Relaxed crystal structures

BaTi4Cu2 (P63/mmc), relaxed in r2SCAN:
{"group": "P6_3/mmc", "cell": {"a": 4.532, "c": 17.429}, "sites": [["Ba", "2c", "1/3", "2/3", 0.25], ["Ti", "4e", 0, 0, 0.0792], ["Ti", "4f", "1/3", "2/3", 0.0246], ["Cu", "4f", "1/3", "2/3", 0.6141]]}

BaTi4Cu2 (Cmcm), relaxed in r2SCAN:
{"group": "Cmcm", "cell": {"a": 4.154, "b": 36.184, "c": 4.153}, "sites": [["Ti", "4c", 0, 0.0294, 0.25], ["Ti", "4c", 0, 0.4706, 0.25], ["Ti", "4c", 0, 0.9178, 0.25], ["Ti", "4c", 0, 0.5834, 0.25], ["Cu", "4c", 0, 0.1259, 0.25], ["Cu", "4c", 0, 0.3741, 0.25], ["Ba", "4c", 0, 0.8041, 0.25]]}

BaTi4Cu2 (P4/mmm), relaxed in r2SCAN:
{"group": "P4/mmm", "cell": {"a": 4.142, "c": 99.147}, "sites": [["Cu", "2f", 0, 0.5, 0], ["Ti", "2g", 0, 0, 0.0173], ["Ti", "2h", 0.5, 0.5, 0.0173], ["Ti", "4i", 0, 0.5, 0.0364], ["Cu", "2g", 0, 0, 0.0537], ["Cu", "2h", 0.5, 0.5, 0.0537], ["Ti", "4i", 0, 0.5, 0.071], ["Ti", "2g", 0, 0, 0.0901], ["Ti", "2h", 0.5, 0.5, 0.0901], ["Cu", "4i", 0, 0.5, 0.1074], ["Ti", "2g", 0, 0, 0.1247], ["Ti", "2h", 0.5, 0.5, 0.1247], ["Ti", "4i", 0, 0.5, 0.1438], ["Cu", "2g", 0, 0, 0.1611], ["Cu", "2h", 0.5, 0.5, 0.1611], ["Ti", "4i", 0, 0.5, 0.1784], ["Ti", "2g", 0, 0, 0.1975], ["Ti", "2h", 0.5, 0.5, 0.1975], ["Cu", "4i", 0, 0.5, 0.2148], ["Ti", "2g", 0, 0, 0.2322], ["Ti", "2h", 0.5, 0.5, 0.2321], ["Ti", "4i", 0, 0.5, 0.252], ["Ti", "2g", 0, 0, 0.2718], ["Ti", "2h", 0.5, 0.5, 0.2723], ["Cu", "4i", 0, 0.5, 0.2879], ["Ba", "2g", 0, 0, 0.3135], ["Ba", "2h", 0.5, 0.5, 0.3521], ["Ba", "2g", 0, 0, 0.3894], ["Ba", "2h", 0.5, 0.5, 0.4265], ["Ba", "2g", 0, 0, 0.4634], ["Ba", "1d", 0.5, 0.5, 0.5]]}

BaTi4Cu2 (P42/mnm), relaxed in r2SCAN:
{"group": "P4_2/mnm", "cell": {"a": 8.034, "c": 4.395}, "sites": [["Ba", "2b", 0, 0, 0.5], ["Ti", "8i", 0.0654, 0.3498, 0], ["Cu", "4g", 0.2328, 0.7672, 0]]}

BaTi4Cu2 (Cmmm), relaxed in r2SCAN:
{"group": "Cmmm", "cell": {"a": 4.144, "b": 198.199, "c": 4.144}, "sites": [["Ba", "2a", 0, 0, 0], ["Ba", "4j", 0, 0.4817, 0.5], ["Ba", "4i", 0, 0.0368, 0], ["Ba", "4j", 0, 0.4446, 0.5], ["Ba", "4i", 0, 0.0741, 0], ["Ba", "4j", 0, 0.4061, 0.5], ["Cu", "4i", 0, 0.103, 0], ["Ti", "4j", 0, 0.1111, 0.5], ["Ti", "4i", 0, 0.3889, 0], ["Ti", "4i", 0, 0.1205, 0], ["Ti", "4j", 0, 0.3795, 0.5], ["Cu", "4j", 0, 0.1292, 0.5], ["Cu", "4i", 0, 0.3708, 0], ["Ti", "4i", 0, 0.1378, 0], ["Ti", "4j", 0, 0.3622, 0.5], ["Ti", "4j", 0, 0.1474, 0.5], ["Ti", "4i", 0, 0.3526, 0], ["Cu", "4i", 0, 0.156, 0], ["Cu", "4j", 0, 0.344, 0.5], ["Ti", "4j", 0, 0.1647, 0.5], ["Ti", "4i", 0, 0.3353, 0], ["Ti", "4i", 0, 0.1742, 0], ["Ti", "4j", 0, 0.3258, 0.5], ["Cu", "4j", 0, 0.1829, 0.5], ["Cu", "4i", 0, 0.3171, 0], ["Ti", "4i", 0, 0.1915, 0], ["Ti", "4j", 0, 0.3085, 0.5], ["Ti", "4j", 0, 0.2011, 0.5], ["Ti", "4i", 0, 0.2989, 0], ["Cu", "4i", 0, 0.2097, 0], ["Cu", "4j", 0, 0.2903, 0.5], ["Ti", "4j", 0, 0.2184, 0.5], ["Ti", "4i", 0, 0.2816, 0], ["Ti", "4i", 0, 0.2279, 0], ["Ti", "4j", 0, 0.2721, 0.5], ["Cu", "4j", 0, 0.2366, 0.5], ["Cu", "4i", 0, 0.2634, 0], ["Ti", "4i", 0, 0.2452, 0], ["Ti", "4j", 0, 0.2548, 0.5]]}

BaTi4Cu2 (P4/nmm), relaxed in r2SCAN:
{"group": "P4/nmm", "origin": 2, "cell": {"a": 4.145, "c": 71.99}, "sites": [["Ba", "2c", 0.25, 0.25, 0.0252], ["Ba", "2c", 0.25, 0.25, 0.1269], ["Ba", "2c", 0.25, 0.25, 0.8187], ["Ba", "2c", 0.25, 0.25, 0.9242], ["Ti", "2c", 0.25, 0.25, 0.2544], ["Ti", "2c", 0.25, 0.25, 0.302], ["Ti", "2c", 0.25, 0.25, 0.4022], ["Ti", "2c", 0.25, 0.25, 0.4499], ["Ti", "2c", 0.25, 0.25, 0.5501], ["Ti", "2c", 0.25, 0.25, 0.5978], ["Ti", "2c", 0.25, 0.25, 0.6979], ["Ti", "2c", 0.25, 0.25, 0.7456], ["Ti", "4f", 0.75, 0.25, 0.2284], ["Ti", "4f", 0.75, 0.25, 0.3283], ["Ti", "4f", 0.75, 0.25, 0.376], ["Ti", "4f", 0.75, 0.25, 0.4762], ["Cu", "2c", 0.25, 0.25, 0.2064], ["Cu", "2c", 0.25, 0.25, 0.3521], ["Cu", "2c", 0.25, 0.25, 0.5], ["Cu", "2c", 0.25, 0.25, 0.6479], ["Cu", "4f", 0.75, 0.25, 0.2784], ["Cu", "4f", 0.75, 0.25, 0.4261]]}
